Relaxed structures: R-3c TeO3(0001) on P63/mmc MoSe2(0001)

4 cells of TeO3(0001) on 9 of MoSe2(0001), with [1-210] along [11-20]; the film is strained by +1.7% and +1.7% in the plane and −2.5% along its normal. The learned potential PET-MAD placed the film on the substrate, for up to three pairs of terminations. DFT then relaxed up to 6 Å on each side of the interface, with the rest of the substrate held and the rest of the film rigid, and the same atoms of each slab alone.

The interface (Mo36O108Se72Te36), relaxed in r2SCAN+rVV10:
252
Lattice="9.9299 0 0 -4.9649 8.5995 0 0 0 60.48" pbc="T T F"
Se 1.66 0.955 7.596
Se 4.97 0.955 7.596
Se 8.28 0.955 7.596
Se 0.005 3.822 7.596
Se 3.315 3.822 7.596
Se 6.625 3.822 7.596
Se -1.65 6.688 7.596
Se 1.66 6.688 7.596
Se 4.97 6.688 7.596
Mo 0.003 1.91 9.251
Mo 3.313 1.91 9.251
Mo 6.623 1.91 9.251
Mo -1.652 4.777 9.251
Mo 1.658 4.777 9.251
Mo 4.968 4.777 9.251
Mo -3.307 7.643 9.251
Mo 0.003 7.643 9.251
Mo 3.313 7.643 9.251
Se 1.657 0.954 10.899
Se 4.967 0.954 10.899
Se 8.277 0.954 10.899
Se 0.002 3.82 10.899
Se 3.312 3.82 10.899
Se 6.622 3.82 10.899
Se -1.653 6.687 10.899
Se 1.657 6.687 10.899
Se 4.967 6.687 10.899
Se 0 1.911 14.184
Se 3.31 1.911 14.184
Se 6.62 1.911 14.184
Se -1.655 4.777 14.184
Se 1.655 4.777 14.184
Se 4.965 4.777 14.184
Se -3.31 7.644 14.184
Se 0 7.644 14.184
Se 3.31 7.644 14.184
Mo 1.655 0.956 15.844
Mo 4.965 0.956 15.844
Mo 8.275 0.956 15.844
Mo 0 3.822 15.844
Mo 3.31 3.822 15.844
Mo 6.62 3.822 15.844
Mo -1.655 6.689 15.844
Mo 1.655 6.689 15.844
Mo 4.965 6.689 15.844
Se 0 1.911 17.503
Se 3.31 1.911 17.503
Se 6.62 1.911 17.503
Se -1.655 4.777 17.503
Se 1.655 4.777 17.503
Se 4.965 4.777 17.503
Se -3.31 7.644 17.503
Se 0 7.644 17.503
Se 3.31 7.644 17.503
Se 1.655 0.956 20.747
Se 4.965 0.956 20.747
Se 8.275 0.956 20.747
Se 0 3.822 20.747
Se 3.31 3.822 20.747
Se 6.62 3.822 20.747
Se -1.655 6.689 20.747
Se 1.655 6.689 20.747
Se 4.965 6.689 20.747
Mo 0 1.911 22.407
Mo 3.31 1.911 22.407
Mo 6.62 1.911 22.407
Mo -1.655 4.777 22.407
Mo 1.655 4.777 22.407
Mo 4.965 4.777 22.407
Mo -3.31 7.644 22.407
Mo 0 7.644 22.407
Mo 3.31 7.644 22.407
Se 1.655 0.956 24.066
Se 4.965 0.956 24.066
Se 8.275 0.956 24.066
Se 0 3.822 24.066
Se 3.31 3.822 24.066
Se 6.62 3.822 24.066
Se -1.655 6.689 24.066
Se 1.655 6.689 24.066
Se 4.965 6.689 24.066
Se 0.041 1.857 27.246
Se -1.589 4.735 27.247
Se -3.254 7.592 27.238
Se 6.697 1.841 27.259
Se 3.381 1.86 27.328
Se 1.719 4.734 27.27
Se 5.02 4.725 27.324
Se 0.087 7.581 27.279
Se 3.362 7.591 27.287
Mo 1.672 0.875 28.914
Mo 5.086 0.878 28.944
Mo 8.332 0.908 28.941
Mo 6.723 3.738 28.919
Mo 0.06 3.773 28.904
Mo -1.602 6.652 28.903
Mo 5.043 6.677 28.936
Mo 3.33 3.794 28.976
Mo 1.722 6.617 28.959
Se 3.363 1.812 30.486
Se 5.083 4.732 30.518
Se 0.058 1.869 30.567
Se 6.706 1.859 30.624
Se -1.585 4.748 30.558
Se 1.668 4.712 30.616
Se -3.243 7.605 30.595
Se 0.059 7.57 30.6
Se 3.383 7.597 30.604
O 3.327 1.678 32.159
O 5.3 4.715 32.177
O -1.297 3.301 32.808
O 2.635 5.685 32.964
O 1.959 8.409 32.959
O 0.415 1.086 33.221
Te -0.448 2.403 34.123
Te 2.123 6.995 34.089
Te 4.535 2.715 34.175
Te -3.043 7.021 34.287
O 1.192 2.888 35.04
O 3.88 1.173 35.098
O 6.353 5.422 35.112
O -1.341 7.14 35.096
O 3.749 7.125 35.13
O 6.148 2.791 35.202
O 3.584 3.991 35.196
O -1.297 3.865 35.324
O 1.315 5.619 35.294
O 1.118 8.226 35.307
O 8.648 1.192 35.373
O -3.828 8.278 35.418
Te 7.071 4.042 36.335
Te 1.973 4.134 36.281
Te -0.433 8.392 36.329
Te 4.443 8.383 36.403
O 2.66 2.632 37.332
O 0.413 1.109 37.423
O 5.396 1.122 37.407
O 0.435 4.209 37.425
O 5.425 4.228 37.35
O -2.043 5.423 37.392
O 2.947 5.386 37.379
O 0.174 6.943 37.423
O 5.172 6.926 37.405
O -2.04 8.534 37.37
O 7.668 2.623 37.468
O 2.869 8.455 37.462
Te 2.014 1.227 38.484
Te 6.966 1.207 38.519
Te -0.472 5.511 38.504
Te 4.504 5.492 38.489
O 3.633 1.29 39.557
O 8.598 1.29 39.557
O 1.132 2.574 39.555
O 6.096 2.574 39.555
O -1.211 4.06 39.554
O 3.754 4.06 39.554
O 1.151 5.59 39.557
O 6.115 5.59 39.557
O -1.351 6.874 39.555
O 3.614 6.874 39.555
O -3.694 8.36 39.554
O 1.271 8.36 39.554
Te -0.47 2.64 40.623
Te 4.495 2.64 40.623
Te -2.952 6.94 40.623
Te 2.013 6.94 40.623
O 0.272 1.225 41.695
O 5.237 1.225 41.695
O 2.901 2.708 41.696
O 7.866 2.708 41.696
O 0.387 3.99 41.693
O 5.352 3.99 41.693
O -2.211 5.525 41.695
O 2.754 5.525 41.695
O 0.418 7.008 41.696
O 5.383 7.008 41.696
O -2.096 8.29 41.693
O 2.869 8.29 41.693
Te 2.012 4.074 42.742
Te 6.977 4.074 42.742
Te -0.47 8.374 42.742
Te 4.495 8.374 42.742
O 3.614 1.141 43.794
O 8.579 1.141 43.794
O 1.271 2.626 43.792
O 6.236 2.626 43.792
O -1.332 4.156 43.796
O 3.633 4.156 43.796
O 1.132 5.44 43.794
O 6.096 5.44 43.794
O -1.211 6.926 43.792
O 3.754 6.926 43.792
O -3.814 8.456 43.796
O 1.151 8.456 43.796
Te 2.013 1.207 44.862
Te 6.978 1.207 44.862
Te -0.47 5.507 44.862
Te 4.495 5.507 44.862
O 0.418 1.275 45.935
O 5.383 1.275 45.935
O 2.869 2.557 45.932
O 7.834 2.557 45.932
O 0.272 4.091 45.934
O 5.237 4.091 45.934
O -2.064 5.575 45.935
O 2.901 5.575 45.935
O 0.387 6.857 45.932
O 5.352 6.857 45.932
O -2.211 8.391 45.934
O 2.754 8.391 45.934
Te -0.462 2.643 46.961
Te 4.487 2.637 47
Te -2.961 6.936 47
Te 2.021 6.943 46.961
O 3.804 1.202 48.132
O 8.737 1.247 48.063
O 1.116 2.706 48.106
O 6.074 2.719 48.116
O -1.318 3.983 48.069
O 3.575 3.964 48.137
O 1.29 5.547 48.063
O 6.286 5.501 48.132
O -1.373 7.018 48.116
O 3.598 7.006 48.106
O -3.872 8.263 48.137
O 1.164 8.282 48.069
Te 1.926 4.109 49.142
Te 4.409 8.409 49.142
Te 7.041 4.023 49.154
Te -0.407 8.323 49.154
O 7.733 2.59 50.24
O 5.381 4.093 50.244
O 0.415 4.232 50.25
O 0.285 6.89 50.24
O -2.067 8.393 50.244
O 2.897 8.531 50.25
O 5.261 1.023 50.382
O 0.337 1.098 50.388
O 2.741 2.755 50.376
O -2.186 5.323 50.382
O 2.82 5.397 50.388
O 5.224 7.055 50.376
Te 2.051 1.193 51.144
Te 4.533 5.492 51.144
Te 6.856 1.306 51.467
Te -0.592 5.606 51.467
O 6.074 2.593 52.487
O -1.373 6.893 52.487
O 7.297 0.06 52.708
O -0.15 4.359 52.708
O 2.097 1.195 52.913
O 4.58 5.495 52.913
